Relaxed point defects in Li10ZnGeSi4Te4Se12 (C2)

Each is one defect in a periodic cell, named by the atoms that it adds and removes. Nearby atoms may have rearranged, and its site needn't be the most stable one. Unless it was free, the lattice is the bulk crystal's, which may come from another functional.

Si in place of one Se atom (Ge3Li30Se35Si13Te12Zn3, charge -2), relaxed in r2SCAN+rVV10:
96
Lattice="6.4055 -8.8722 0.0116 6.4055 8.8722 0.0116 -2.8216 0 20.2806" pbc="T T T"
Ge 6.407 -3.2 0.03
Ge 6.406 2.73 0.05
Se 8.302 -4.395 0.628
Se 1.883 -1.447 0.566
Se 8.298 1.531 0.655
Li 10.098 -2.735 1.267
Li 3.654 0.147 1.29
Li 10.118 3.133 1.357
Te 5.763 -7.472 2.038
Te 5.779 -1.534 1.997
Te 5.764 4.384 2.018
Li 7.872 -5.763 2.684
Li 7.936 0.165 2.722
Li 7.897 6.147 2.67
Se 9.786 -1.408 3.323
Se 3.363 1.548 3.329
Se 3.328 -4.321 3.358
Si 5.153 -3.163 3.915
Si 5.164 2.729 3.926
Si 11.549 -0.151 3.974
Se 6.974 -4.308 4.5
Se 0.585 -1.329 4.487
Se 7.016 1.632 4.521
Li 8.829 -2.719 5.194
Li 2.407 0.228 5.239
Li 8.905 3.167 5.32
Te 4.571 -1.516 5.804
Te 4.507 4.343 5.813
Te 10.819 1.271 5.972
Li 6.371 -5.724 6.448
Li 6.535 6.145 6.441
Li 6.712 0.206 6.555
Se 2.003 -4.141 7.209
Se 1.891 1.716 7.186
Se 8.391 -1.461 7.254
Si 3.851 -3.022 7.781
Si 3.727 2.843 7.776
Si 10.081 -0.195 8.089
Se 5.548 1.579 8.313
Se 5.61 -4.321 8.353
Se 5.592 7.361 8.353
Li 1.152 -0.02 8.876
Li 7.426 3.111 8.899
Li 7.595 -2.963 9.006
Si 9.363 1.559 9.271
Se 3.2 -1.491 9.373
Se 3.156 4.329 9.428
Zn 4.82 -6.127 10.055
Zn 5.029 -0.022 10.14
Zn 5.001 5.834 10.144
Se 0.452 1.416 10.846
Se 6.846 -1.494 10.949
Se 6.817 4.39 10.977
Li 2.458 -2.955 11.307
Li 8.809 0.084 11.355
Li 2.377 2.959 11.393
Se 4.458 -4.359 11.936
Se 4.412 7.49 11.933
Se 4.414 1.549 11.993
Si -0.169 -0.103 12.412
Si 6.194 -3.037 12.511
Si 6.207 2.846 12.545
Se 1.64 -1.282 13.012
Se 8.026 1.699 13.142
Se 1.631 4.688 13.07
Li 3.49 -5.659 13.798
Li 3.487 6.161 13.787
Li 3.441 0.213 13.85
Te -0.887 1.391 14.391
Te 5.49 -1.533 14.511
Te 5.467 4.345 14.514
Li 1.173 -2.703 15.003
Li 1.156 3.231 15.041
Li 7.579 0.259 15.121
Se 3.003 -4.264 15.783
Se 9.435 -1.326 15.762
Se 2.979 1.638 15.819
Si -1.531 -0.189 16.303
Si 4.838 -3.143 16.398
Si 4.822 2.753 16.43
Se 0.253 -1.4 16.907
Se 6.647 -4.323 16.968
Se 6.62 1.566 17.019
Li 2.119 -5.736 17.595
Li 2.077 0.178 17.631
Li 2.115 6.125 17.579
Te 4.271 -7.431 18.166
Te 4.21 -1.537 18.322
Te 4.214 4.385 18.328
Li -0.063 -2.77 18.974
Li -0.091 3.136 18.979
Li 6.322 0.155 19.055
Se 8.139 -1.439 19.632
Se 1.711 -4.416 19.673
Se 1.703 1.524 19.688
Ge 3.597 8.716 20.259

Si in place of one Se atom (Ge3Li30Se35Si13Te12Zn3, charge -1, atomic moments summing to 0.4 μB), relaxed in r2SCAN+rVV10:
96
Lattice="6.4055 -8.8722 0.0116 6.4055 8.8722 0.0116 -2.8216 0 20.2806" pbc="T T T"
Ge 6.41 -3.19 0.02
Ge 6.405 2.72 0.041
Se 8.295 -4.398 0.628
Se 1.888 -1.445 0.586
Se 8.288 1.514 0.66
Li 10.101 -2.783 1.248
Li 3.664 0.17 1.29
Li 10.089 3.133 1.317
Te 5.789 -7.465 1.969
Te 5.765 -1.538 1.995
Te 5.761 4.367 2.013
Li 7.906 -5.762 2.673
Li 7.909 0.161 2.719
Li 7.9 6.084 2.65
Se 3.329 -4.357 3.337
Se 9.787 -1.417 3.275
Se 3.36 1.536 3.34
Si 5.142 -3.177 3.898
Si 11.579 -0.226 3.894
Si 5.164 2.719 3.925
Se 6.97 -4.318 4.473
Se 0.608 -1.365 4.454
Se 7.005 1.611 4.53
Li 8.837 -2.753 5.154
Li 2.394 0.236 5.248
Li 8.886 3.156 5.282
Te 4.517 -1.563 5.802
Te 10.945 1.319 5.808
Te 4.521 4.339 5.806
Li 6.622 6.06 6.443
Li 6.478 -5.69 6.466
Li 6.618 0.179 6.531
Se 8.443 -1.377 7.146
Se 1.935 1.707 7.219
Se 8.458 4.583 7.302
Si 3.854 -3.062 7.802
Si 3.764 2.858 7.79
Si 10.198 -0.134 7.868
Se 5.571 1.574 8.336
Se 5.636 7.375 8.288
Se 5.675 -4.29 8.351
Li 7.654 -2.869 8.948
Li 1.156 0.003 8.926
Li 7.481 3.015 9.075
Se 3.178 -1.52 9.371
Si 9.496 1.439 9.381
Se 3.156 4.365 9.408
Zn 4.872 -6.04 10.023
Zn 4.988 -0.024 10.148
Zn 4.973 5.897 10.121
Se 6.809 -1.497 10.931
Se 0.444 1.451 10.891
Se 6.77 4.433 11
Li 2.427 -2.94 11.342
Li 8.652 0.101 11.444
Li 2.381 2.99 11.392
Se 4.437 -4.357 11.935
Se 4.356 7.568 11.889
Se 4.391 1.561 11.999
Si -0.212 -0.065 12.447
Si 6.178 -3.038 12.508
Si 6.163 2.882 12.566
Se 1.581 -1.27 13.04
Se 1.624 4.707 13.068
Se 7.993 1.753 13.167
Li 3.479 -5.643 13.812
Li 3.473 6.207 13.771
Li 3.416 0.211 13.852
Te 5.469 -1.544 14.509
Te -0.921 1.411 14.455
Te 5.433 4.378 14.532
Li 1.162 -2.702 15.039
Li 1.167 3.236 15.032
Li 7.562 0.257 15.111
Se 2.997 -4.27 15.804
Se 9.419 -1.32 15.794
Se 2.973 1.641 15.82
Si 4.838 -3.154 16.405
Si -1.552 -0.194 16.361
Si 4.812 2.757 16.428
Se 0.243 -1.389 16.95
Se 6.638 -4.35 16.97
Se 6.616 1.573 17.006
Li 2.097 -5.733 17.611
Li 2.101 0.173 17.629
Li 2.11 6.088 17.583
Te 4.24 -7.435 18.275
Te 4.232 -1.532 18.325
Te 4.216 4.38 18.338
Li -0.069 -2.783 18.983
Li 6.322 0.185 19.043
Li -0.073 3.14 18.999
Se 8.126 -1.436 19.635
Se 1.709 -4.402 19.675
Se 1.705 1.514 19.68
Ge 3.597 8.651 20.259

Si in place of one Te atom (Ge3Li30Se36Si13Te11Zn3, charge -2), loosely relaxed in r2SCAN+rVV10:
96
Lattice="6.4055 -8.8722 0.0116 6.4055 8.8722 0.0116 -2.8216 0 20.2806" pbc="T T T"
Ge 6.542 2.313 0.082
Ge 6.265 8.547 0.198
Se 8.175 -4.392 0.633
Se 1.837 -1.485 0.648
Se 9.64 1.377 1.138
Li 10.036 -2.842 1.297
Li 3.565 0.185 1.256
Li 4.249 -5.35 1.392
Si 5.435 -7.677 1.91
Te 5.738 4.309 1.923
Te 5.801 -1.414 1.974
Li 7.446 -5.881 2.53
Li 8.151 0.119 2.679
Li 7.778 6.063 2.675
Se 3.362 -4.22 3.349
Se 3.185 1.623 3.29
Se 9.748 -1.655 3.475
Si 11.514 -0.286 3.744
Si 5.055 2.76 3.777
Si 5.178 -3.062 3.89
Se 6.889 1.59 4.38
Se 6.968 -4.271 4.457
Se 0.593 -1.285 4.464
Li 8.756 3.186 5.139
Li 2.382 0.289 5.206
Li 8.768 -2.781 5.391
Te 10.844 1.352 5.733
Te 4.537 -1.488 5.835
Te 4.512 4.328 5.797
Li 6.452 -5.734 6.38
Li 6.566 0.285 6.424
Li 6.525 6.159 6.392
Se 1.952 1.725 7.243
Se 8.384 4.676 7.2
Se 8.332 -1.223 7.309
Si 3.804 -3.03 7.75
Si 10.196 -0.058 7.75
Si 3.801 2.877 7.764
Se 5.592 -4.355 8.301
Se 5.591 1.56 8.333
Se 5.581 7.487 8.296
Li 1.192 0.021 8.916
Li 7.609 3.006 8.917
Li 7.602 -2.953 8.956
Se 3.166 -1.542 9.39
Se 9.576 1.441 9.395
Se 3.179 4.385 9.397
Zn 4.979 -5.932 10.131
Zn 4.995 -0.043 10.138
Zn 4.989 5.909 10.122
Se 6.817 -1.538 10.913
Se 0.395 1.437 10.885
Se 6.805 4.395 10.898
Li 2.374 -2.931 11.36
Li 8.79 0.036 11.36
Li 2.384 2.976 11.356
Se 4.397 -4.345 11.973
Se 4.407 1.559 11.961
Se 4.395 7.484 11.96
Si 6.191 -3.039 12.535
Si -0.235 -0.058 12.517
Si 6.188 2.888 12.528
Se 1.604 -1.226 13.035
Se 8.031 1.729 13.057
Se 1.613 4.659 13.059
Li 3.464 0.228 13.842
Li 3.496 6.115 13.842
Li 3.451 -5.643 13.888
Te 5.491 -1.538 14.491
Te -0.946 1.423 14.493
Te 5.496 4.328 14.529
Li 1.157 -2.666 15.048
Li 7.581 0.301 15.087
Li 1.177 3.212 15.087
Se 2.994 -4.206 15.841
Se 9.377 -1.313 15.752
Se 3.002 1.612 15.793
Si 4.855 -3.112 16.446
Si -1.624 -0.191 16.429
Si 4.836 2.718 16.481
Se 0.189 -1.39 16.928
Se 6.616 -4.357 16.99
Se 6.636 1.507 17.031
Li 2.216 5.972 17.522
Li 2.029 0.189 17.645
Li 2.108 -5.757 17.655
Te 4.301 -1.403 18.313
Te 4.228 4.268 18.35
Te 4.131 -7.535 18.361
Li -0.237 -2.731 18.971
Li -0.194 3.095 19.018
Li 6.587 0.167 19.236
Se 1.679 -4.211 19.565
Se 8.175 -1.707 19.599
Se 1.58 1.503 19.646
Ge 3.573 -3.078 20.243

Si in place of one Te atom (Ge3Li30Se36Si13Te11Zn3, charge -1, atomic moments summing to 0.4 μB), relaxed in r2SCAN+rVV10:
96
Lattice="6.4055 -8.8722 0.0116 6.4055 8.8722 0.0116 -2.8216 0 20.2806" pbc="T T T"
Ge 6.318 8.567 0.044
Ge 6.518 2.288 0.06
Se 8.139 -4.435 0.62
Se 1.833 -1.46 0.641
Se 9.572 1.459 1.103
Li 10.046 -2.891 1.281
Li 3.596 0.176 1.259
Li 4.223 -5.266 1.392
Si 11.652 0.96 1.842
Te 5.744 4.284 1.91
Te 5.812 -1.419 1.98
Li 7.664 -5.829 2.623
Li 8.126 0.133 2.702
Li 7.743 6.068 2.66
Se 3.237 1.577 3.312
Se 3.345 -4.186 3.361
Se 9.757 -1.638 3.458
Si 5.086 2.757 3.8
Si 5.171 -3.043 3.908
Si 11.497 -0.282 3.865
Se 6.92 1.596 4.399
Se 6.945 -4.29 4.465
Se 0.615 -1.247 4.455
Li 8.75 3.217 5.157
Li 2.426 0.293 5.256
Li 8.772 -2.806 5.387
Te 10.838 1.373 5.763
Te 4.529 4.331 5.796
Te 4.559 -1.483 5.854
Li 6.469 -5.728 6.419
Li 6.542 6.172 6.389
Li 6.589 0.298 6.451
Se 8.386 4.687 7.205
Se 8.343 -1.238 7.295
Se 1.96 1.73 7.252
Si 3.809 -3.031 7.768
Si 10.194 -0.078 7.78
Si 3.811 2.878 7.778
Se 5.591 -4.358 8.317
Se 5.596 1.564 8.344
Se 5.588 7.482 8.299
Li 1.196 0.021 8.925
Li 7.61 3.012 8.925
Li 7.601 -2.951 8.965
Se 3.171 -1.537 9.393
Se 9.574 1.437 9.397
Se 3.188 4.393 9.392
Zn 4.981 -5.939 10.148
Zn 5.005 5.899 10.138
Zn 4.996 -0.041 10.152
Se 6.815 -1.537 10.915
Se 0.397 1.434 10.884
Se 6.812 4.392 10.908
Li 2.383 2.979 11.349
Li 2.375 -2.931 11.362
Li 8.783 0.034 11.368
Se 4.391 -4.348 11.976
Se 4.398 1.559 11.967
Se 4.391 7.482 11.956
Si 6.188 -3.045 12.528
Si -0.235 -0.067 12.505
Si 6.183 2.881 12.527
Se 1.601 -1.229 13.037
Se 8.025 1.727 13.061
Se 1.607 4.653 13.056
Li 3.452 0.228 13.847
Li 3.482 6.112 13.832
Li 3.438 -5.644 13.886
Te 5.487 -1.544 14.49
Te -0.955 1.416 14.481
Te 5.487 4.327 14.528
Li 1.154 -2.678 15.035
Li 7.577 0.288 15.073
Li 1.173 3.203 15.072
Se 2.999 -4.207 15.846
Se 9.37 -1.326 15.76
Se 2.995 1.612 15.803
Si 4.861 -3.115 16.436
Si -1.619 -0.207 16.389
Si 4.829 2.722 16.472
Se 0.186 -1.397 16.922
Se 6.624 -4.358 16.982
Se 6.634 1.512 17.013
Li 2.22 5.958 17.528
Li 2.076 -5.735 17.634
Li 2.032 0.174 17.636
Te 4.139 -7.498 18.313
Te 4.307 -1.404 18.315
Te 4.23 4.257 18.372
Li -0.25 -2.719 18.961
Li -0.167 3.109 18.997
Li 6.548 0.193 19.181
Se 1.668 -4.187 19.551
Se 8.149 -1.663 19.59
Se 1.562 1.487 19.639
Ge 3.566 -3.065 20.232

Si in place of one Li atom (Ge3Li29Se36Si13Te12Zn3, charge +3), loosely relaxed in r2SCAN+rVV10:
96
Lattice="6.4055 -8.8722 0.0116 6.4055 8.8722 0.0116 -2.8216 0 20.2806" pbc="T T T"
Ge 6.509 3.042 0.019
Ge 6.574 -3.186 0.056
Se 8.404 -4.447 0.629
Se 1.85 -1.315 0.633
Se 8.571 1.806 0.756
Li 10.103 -2.718 1.299
Li 3.671 0.286 1.257
Si 10.341 3.134 1.348
Te 5.766 -1.554 1.947
Te 5.809 -7.365 2.001
Te 5.759 4.472 2.069
Li 8.043 -5.662 2.732
Li 7.906 0.18 2.692
Li 7.832 6.181 2.654
Se 3.414 -4.437 3.174
Se 9.717 -1.38 3.349
Se 3.361 1.531 3.326
Si 5.298 -3.152 3.89
Si 5.137 2.74 3.935
Si 11.447 -0.181 4.03
Se 0.569 -1.192 4.423
Se 7.051 -4.32 4.52
Se 6.967 1.584 4.456
Li 8.862 -2.695 5.34
Li 2.397 0.333 5.281
Li 8.764 3.091 5.273
Te 4.413 -1.658 5.713
Te 4.527 4.335 5.824
Te 10.879 1.422 5.89
Li 6.468 0.175 6.437
Li 6.539 6.202 6.435
Li 6.543 -5.701 6.527
Se 8.337 4.632 7.159
Se 8.32 -1.258 7.276
Se 1.957 1.697 7.263
Si 3.764 -3.127 7.791
Si 3.791 2.836 7.834
Si 10.142 -0.116 7.88
Se 5.57 1.508 8.321
Se 5.545 7.459 8.328
Se 5.557 -4.388 8.356
Li 1.147 0.004 8.946
Li 7.557 2.967 8.91
Li 7.571 -2.956 8.994
Se 3.144 -1.558 9.316
Se 9.528 1.425 9.437
Se 3.166 4.373 9.393
Zn 4.958 -5.985 10.208
Zn 4.967 -0.078 10.157
Zn 4.99 5.846 10.17
Se 6.773 -1.544 10.938
Se 0.392 1.42 10.893
Se 6.812 4.356 10.895
Li 2.374 -2.949 11.326
Li 8.763 -0.011 11.401
Li 2.375 2.96 11.363
Se 4.356 -4.379 12
Se 4.378 1.529 11.965
Se 4.386 7.449 11.962
Si 6.159 -3.081 12.514
Si -0.224 -0.12 12.467
Si 6.179 2.829 12.48
Se 1.616 -1.258 13.019
Se 1.602 4.666 13.037
Se 7.999 1.686 13.078
Li 3.433 6.139 13.842
Li 3.385 -5.682 13.89
Li 3.433 0.218 13.853
Te -0.944 1.388 14.438
Te 5.44 -1.625 14.538
Te 5.478 4.345 14.47
Li 1.17 -2.692 15.001
Li 7.534 0.227 15.038
Li 1.119 3.228 14.981
Se 9.397 -1.312 15.836
Se 2.934 1.688 15.792
Se 2.915 -4.301 15.913
Si -1.541 -0.222 16.317
Si 4.806 2.752 16.34
Si 4.826 -3.254 16.404
Se 6.615 -4.445 16.996
Se 0.256 -1.395 16.956
Se 6.524 1.48 16.992
Li 2.067 -5.959 17.538
Li 2.092 0.206 17.548
Li 2.003 6.101 17.557
Te 4.27 4.509 18.24
Te 4.324 -7.405 18.262
Te 4.173 -1.601 18.329
Li -0.101 -2.684 19.027
Li 6.254 0.187 19.048
Li 0.151 3 19.033
Se 8.066 -1.391 19.656
Se 1.738 -4.522 19.773
Se 2.122 1.439 19.767
Ge 3.571 8.668 20.105

Si in place of one Li atom (Ge3Li29Se36Si13Te12Zn3, charge +2, atomic moments summing to 0.6 μB), loosely relaxed in r2SCAN+rVV10:
96
Lattice="6.4055 -8.8722 0.0116 6.4055 8.8722 0.0116 -2.8216 0 20.2806" pbc="T T T"
Ge 6.59 -3.181 0.056
Se 8.448 -4.411 0.615
Se 1.868 -1.376 0.628
Se 8.677 1.783 0.787
Si 4.005 -5.798 1.345
Li 10.14 -2.694 1.346
Li 3.651 0.286 1.261
Te 5.931 -7.362 2.038
Te 5.786 -1.539 1.95
Te 5.682 4.482 2.226
Li 8.145 -5.613 2.735
Li 7.908 0.267 2.702
Li 7.799 6.141 2.671
Se 3.458 -4.456 3.162
Se 9.713 -1.302 3.348
Se 3.361 1.505 3.376
Si 5.312 -3.155 3.874
Si 11.478 -0.154 4.025
Si 5.115 2.753 3.996
Se 7.076 -4.306 4.521
Se 0.577 -1.199 4.454
Se 6.944 1.584 4.522
Li 8.773 3.097 5.227
Li 8.882 -2.663 5.306
Li 2.378 0.339 5.319
Te 4.41 -1.665 5.709
Te 10.883 1.436 5.898
Te 4.473 4.319 5.903
Li 6.501 6.177 6.427
Li 6.542 -5.692 6.513
Li 6.439 0.153 6.46
Se 8.327 4.622 7.129
Se 8.315 -1.266 7.271
Se 1.916 1.695 7.308
Si 3.749 -3.135 7.769
Si 10.136 -0.116 7.863
Si 3.749 2.838 7.881
Se 5.54 -4.397 8.349
Se 5.532 1.494 8.333
Se 5.526 7.446 8.33
Li 7.545 2.939 8.855
Li 7.563 -2.97 8.981
Li 1.128 -0.024 8.956
Se 3.127 -1.58 9.31
Se 9.512 1.414 9.431
Se 3.124 4.356 9.465
Zn 4.937 -5.987 10.202
Zn 4.949 -0.096 10.153
Zn 4.97 5.834 10.17
Se 6.808 4.34 10.827
Se 6.76 -1.561 10.928
Se 0.374 1.413 10.885
Li 2.351 -2.971 11.315
Li 8.751 -0.035 11.383
Li 2.353 2.927 11.416
Se 4.348 -4.382 12.002
Se 4.38 1.508 11.96
Se 4.375 7.442 11.965
Si 6.181 2.829 12.436
Si 6.151 -3.085 12.522
Si -0.24 -0.119 12.47
Se 1.599 -1.271 13.002
Se 8.012 1.693 13.026
Se 1.595 4.666 13.054
Li 3.431 0.186 13.84
Li 3.378 -5.683 13.897
Li 3.437 6.135 13.862
Te -0.94 1.402 14.431
Te 5.493 4.332 14.4
Te 5.441 -1.623 14.535
Li 1.161 -2.696 15.006
Li 7.532 0.269 15.01
Li 1.13 3.226 15.009
Se 2.945 1.664 15.746
Se 9.39 -1.257 15.804
Se 2.922 -4.299 15.92
Si -1.538 -0.201 16.322
Si 4.803 2.77 16.294
Si 4.829 -3.242 16.423
Se 0.276 -1.355 16.934
Se 6.625 -4.422 17.002
Se 6.521 1.487 16.957
Li 2.038 6.123 17.53
Li 2.05 -5.948 17.567
Li 2.093 0.255 17.566
Te 4.264 4.531 18.057
Te 4.321 -7.397 18.27
Te 4.186 -1.575 18.331
Li -0.13 -2.726 18.962
Li 0.171 2.982 19.031
Li 6.311 0.226 19.063
Se 8.1 -1.404 19.663
Se 1.767 -4.526 19.797
Se 2.066 1.417 19.763
Ge 3.605 8.65 20.124
Ge 3.664 3.074 20.283

Si in place of one Zn atom (Ge3Li30Se36Si13Te12Zn2, charge +2), relaxed in r2SCAN+rVV10:
96
Lattice="6.4055 -8.8722 0.0116 6.4055 8.8722 0.0116 -2.8216 0 20.2806" pbc="T T T"
Ge 6.405 -3.232 0.01
Ge 6.405 2.688 0.011
Se 8.286 -4.422 0.642
Se 1.892 -1.47 0.593
Se 8.297 1.496 0.612
Li 10.05 -2.789 1.341
Li 3.654 0.159 1.307
Li 10.066 3.125 1.292
Te 5.781 -7.465 1.983
Te 5.783 -1.552 2
Te 5.777 4.367 1.983
Li 7.927 -5.754 2.719
Li 7.939 0.139 2.655
Li 7.944 6.054 2.668
Se 3.426 -4.386 3.37
Se 9.794 -1.421 3.423
Se 3.375 1.525 3.369
Si 5.232 -3.2 3.898
Si 11.623 -0.236 3.883
Si 5.183 2.726 3.864
Se 0.656 -1.329 4.485
Se 7.03 1.616 4.465
Se 7.098 -4.246 4.565
Li 8.81 3.203 5.233
Li 2.484 0.224 5.278
Li 8.853 -2.606 5.394
Te 4.575 -7.433 5.775
Te 4.559 4.344 5.798
Te 4.627 -1.617 5.887
Li 6.659 -5.784 6.417
Li 6.594 0.287 6.447
Li 6.559 6.141 6.437
Se 2.058 1.668 7.289
Se 8.389 4.631 7.263
Se 8.447 -1.065 7.451
Si 3.764 -3.047 7.803
Si 10.385 -0.023 7.768
Si 3.879 2.872 7.766
Se 5.619 -4.481 8.408
Se 5.654 1.553 8.354
Se 5.699 7.516 8.372
Li 7.7 -2.952 8.941
Li 1.301 0.024 8.962
Li 7.556 3.058 9.011
Se 3.225 4.41 9.349
Se 3.206 -1.587 9.454
Se 9.699 1.585 9.457
Si 4.993 -5.885 10.153
Zn 4.993 -0.007 10.152
Zn 4.995 5.913 10.152
Se 6.781 -1.586 10.849
Se 0.289 1.586 10.845
Se 6.766 4.411 10.956
Li 8.689 0.022 11.34
Li 2.433 3.057 11.292
Li 2.297 -2.957 11.361
Se 4.37 -4.482 11.902
Se 4.292 7.515 11.934
Se 4.334 1.553 11.95
Si 6.226 -3.047 12.501
Si -0.394 -0.023 12.533
Si 6.111 2.872 12.537
Se 1.545 -1.064 12.845
Se 7.932 1.667 13.013
Se 1.602 4.632 13.039
Li 3.332 -5.789 13.889
Li 3.394 0.287 13.858
Li 3.432 6.141 13.869
Te 5.361 -1.617 14.415
Te 5.417 -7.436 14.528
Te 5.431 4.342 14.505
Li 1.138 -2.604 14.906
Li 7.506 0.225 15.026
Li 1.179 3.205 15.07
Se 2.89 -4.246 15.737
Se 9.333 -1.329 15.819
Se 2.957 1.616 15.841
Si 4.757 -3.201 16.403
Si -1.632 -0.238 16.42
Si 4.805 2.725 16.44
Se 6.563 -4.387 16.933
Se 0.196 -1.423 16.88
Se 6.613 1.523 16.937
Li 2.063 -5.754 17.585
Li 2.045 6.054 17.636
Li 2.05 0.138 17.651
Te 4.209 -7.466 18.318
Te 4.206 -1.552 18.301
Te 4.213 4.367 18.32
Li -0.062 -2.788 18.963
Li 6.334 0.158 18.999
Li -0.077 3.125 19.011
Se 1.701 -4.422 19.661
Se 8.094 -1.471 19.71
Se 1.691 1.496 19.694
Ge 3.582 8.592 20.29

Si in place of one Zn atom (Ge3Li30Se36Si13Te12Zn2, charge +1, atomic moments summing to 0.5 μB), relaxed in r2SCAN+rVV10:
96
Lattice="6.4055 -8.8722 0.0116 6.4055 8.8722 0.0116 -2.8216 0 20.2806" pbc="T T T"
Ge 6.385 8.612 0.051
Se 8.282 -4.412 0.624
Se 1.87 -1.453 0.649
Se 8.294 1.501 0.607
Li 3.645 0.183 1.286
Li 10.054 3.137 1.297
Li 10.031 -2.778 1.375
Te 5.765 -1.523 1.937
Te 5.763 -7.427 1.999
Te 5.78 4.397 1.958
Li 7.89 -5.68 2.728
Li 7.9 0.175 2.663
Li 7.921 6.072 2.715
Se 3.354 1.596 3.31
Se 3.413 -4.358 3.355
Se 9.751 -1.373 3.431
Si 5.187 -3.114 3.876
Si 11.576 -0.184 3.902
Si 5.168 2.774 3.851
Se 7.061 -4.144 4.541
Se 0.603 -1.29 4.49
Se 7.017 1.673 4.464
Li 2.371 0.347 5.213
Li 8.81 3.264 5.261
Li 8.828 -2.544 5.422
Te 4.503 -1.448 5.739
Te 4.572 -7.398 5.799
Te 4.512 4.371 5.783
Li 6.615 -5.637 6.437
Li 6.553 0.295 6.424
Li 6.479 6.194 6.438
Se 8.333 4.749 7.224
Se 1.999 1.732 7.271
Se 8.428 -1.01 7.457
Si 3.722 -2.896 7.705
Si 10.367 0.03 7.82
Si 3.845 2.896 7.767
Se 5.525 -4.248 8.258
Se 5.641 1.592 8.328
Se 5.665 7.526 8.381
Li 7.644 -2.92 8.913
Li 7.641 3.055 8.94
Li 1.243 0.089 8.981
Se 3.172 -1.478 9.413
Se 3.193 4.421 9.356
Se 9.813 1.647 9.477
Si 5.285 -5.886 10.057
Zn 5.018 -0.004 10.132
Zn 4.999 5.879 10.163
Se 6.821 -1.557 10.874
Se 6.793 4.366 10.916
Se 0.367 1.354 11.05
Li 2.361 -2.977 11.295
Li 8.813 0.035 11.334
Li 2.406 2.969 11.269
Se 4.443 -4.504 11.814
Se 4.364 1.535 11.955
Se 4.335 7.407 11.999
Si 6.233 -3.083 12.463
Si 6.152 2.848 12.516
Si -0.264 -0.244 12.641
Se 7.97 1.655 13.032
Se 1.608 4.589 13.009
Se 1.599 -1.384 13.096
Li 3.458 -5.82 13.786
Li 3.401 0.19 13.824
Li 3.399 6.081 13.899
Te 5.406 -1.667 14.42
Te -0.952 1.302 14.549
Te 5.44 4.309 14.503
Li 7.524 0.193 15.021
Li 1.156 3.158 15.036
Li 1.151 -2.8 15.128
Se 2.999 -4.401 15.747
Se 2.96 1.578 15.796
Se 9.333 -1.37 15.859
Si 4.813 -3.26 16.383
Si 4.801 2.687 16.407
Si -1.631 -0.28 16.464
Se 6.635 -4.409 16.945
Se 6.603 1.485 16.935
Se 0.182 -1.465 16.995
Li 2.054 -5.805 17.603
Li 2.051 0.127 17.616
Li 2.052 6.053 17.682
Te 4.195 -7.489 18.344
Te 4.201 -1.59 18.252
Te 4.209 4.341 18.299
Li 6.305 0.132 19
Li -0.088 3.104 19.004
Li -0.11 -2.821 19.05
Se 1.697 -4.435 19.652
Se 8.082 -1.466 19.746
Se 1.698 1.487 19.665
Ge 3.577 -3.226 20.262
Ge 3.58 2.691 20.279

Ge in place of one Se atom (Ge4Li30Se35Si12Te12Zn3, charge -2), relaxed in r2SCAN+rVV10:
96
Lattice="6.4055 -8.8722 0.0116 6.4055 8.8722 0.0116 -2.8216 0 20.2806" pbc="T T T"
Ge 6.412 -3.203 0.024
Ge 6.409 2.733 0.047
Se 8.305 -4.398 0.63
Se 1.883 -1.445 0.563
Se 8.298 1.532 0.659
Li 10.098 -2.731 1.263
Li 3.657 0.143 1.286
Li 10.12 3.133 1.357
Te 5.758 -7.474 2.045
Te 5.781 -1.542 1.993
Te 5.761 4.382 2.019
Li 7.869 -5.769 2.681
Li 7.934 0.164 2.723
Li 7.89 6.157 2.667
Se 9.782 -1.411 3.326
Se 3.361 1.544 3.326
Se 3.32 -4.316 3.352
Si 5.148 -3.165 3.913
Si 5.16 2.727 3.924
Si 11.542 -0.149 3.976
Se 6.961 -4.321 4.5
Se 0.578 -1.329 4.492
Se 7.013 1.63 4.522
Li 8.817 -2.734 5.183
Li 2.405 0.225 5.235
Li 8.9 3.17 5.308
Te 4.57 -1.516 5.803
Te 4.496 4.339 5.811
Te 10.804 1.264 5.988
Li 6.529 6.133 6.433
Li 6.359 -5.727 6.453
Li 6.715 0.201 6.555
Se 2.006 -4.14 7.199
Se 8.384 -1.484 7.249
Se 1.882 1.712 7.182
Si 3.851 -3.021 7.78
Si 3.718 2.837 7.772
Si 10.078 -0.221 8.079
Se 5.538 1.572 8.31
Se 5.605 -4.325 8.36
Se 5.59 7.342 8.351
Li 1.149 -0.029 8.864
Li 7.39 3.139 8.879
Li 7.593 -2.974 9.017
Ge 9.315 1.578 9.276
Se 3.2 -1.493 9.373
Se 3.155 4.319 9.431
Zn 4.817 -6.107 10.087
Zn 5.027 -0.022 10.144
Zn 4.999 5.823 10.149
Se 0.452 1.419 10.828
Se 6.849 -1.489 10.947
Se 6.821 4.388 10.979
Li 2.46 -2.953 11.305
Li 8.821 0.067 11.383
Li 2.375 2.953 11.398
Se 4.422 7.487 11.934
Se 4.459 -4.345 11.951
Se 4.418 1.547 11.997
Si -0.162 -0.096 12.401
Si 6.201 -3.026 12.519
Si 6.21 2.844 12.547
Se 1.647 -1.275 13.002
Se 8.032 1.7 13.141
Se 1.635 4.69 13.071
Li 3.496 -5.661 13.806
Li 3.499 6.152 13.79
Li 3.447 0.213 13.858
Te -0.88 1.383 14.383
Te 5.498 -1.526 14.521
Te 5.479 4.34 14.518
Li 1.183 -2.697 14.995
Li 1.159 3.233 15.043
Li 7.592 0.264 15.13
Se 3.011 -4.255 15.781
Se 9.447 -1.325 15.754
Se 2.984 1.643 15.82
Si -1.526 -0.181 16.304
Si 4.844 -3.137 16.408
Si 4.826 2.755 16.44
Se 0.259 -1.397 16.898
Se 6.655 -4.316 16.968
Se 6.627 1.569 17.025
Li 2.126 -5.73 17.591
Li 2.078 0.183 17.632
Li 2.122 6.135 17.575
Te 4.276 -7.423 18.156
Te 4.212 -1.527 18.327
Te 4.22 4.394 18.327
Li -0.056 -2.763 18.971
Li -0.088 3.138 18.976
Li 6.326 0.157 19.061
Se 8.142 -1.438 19.63
Se 1.714 -4.417 19.673
Se 1.703 1.527 19.689
Ge 3.598 8.727 20.255
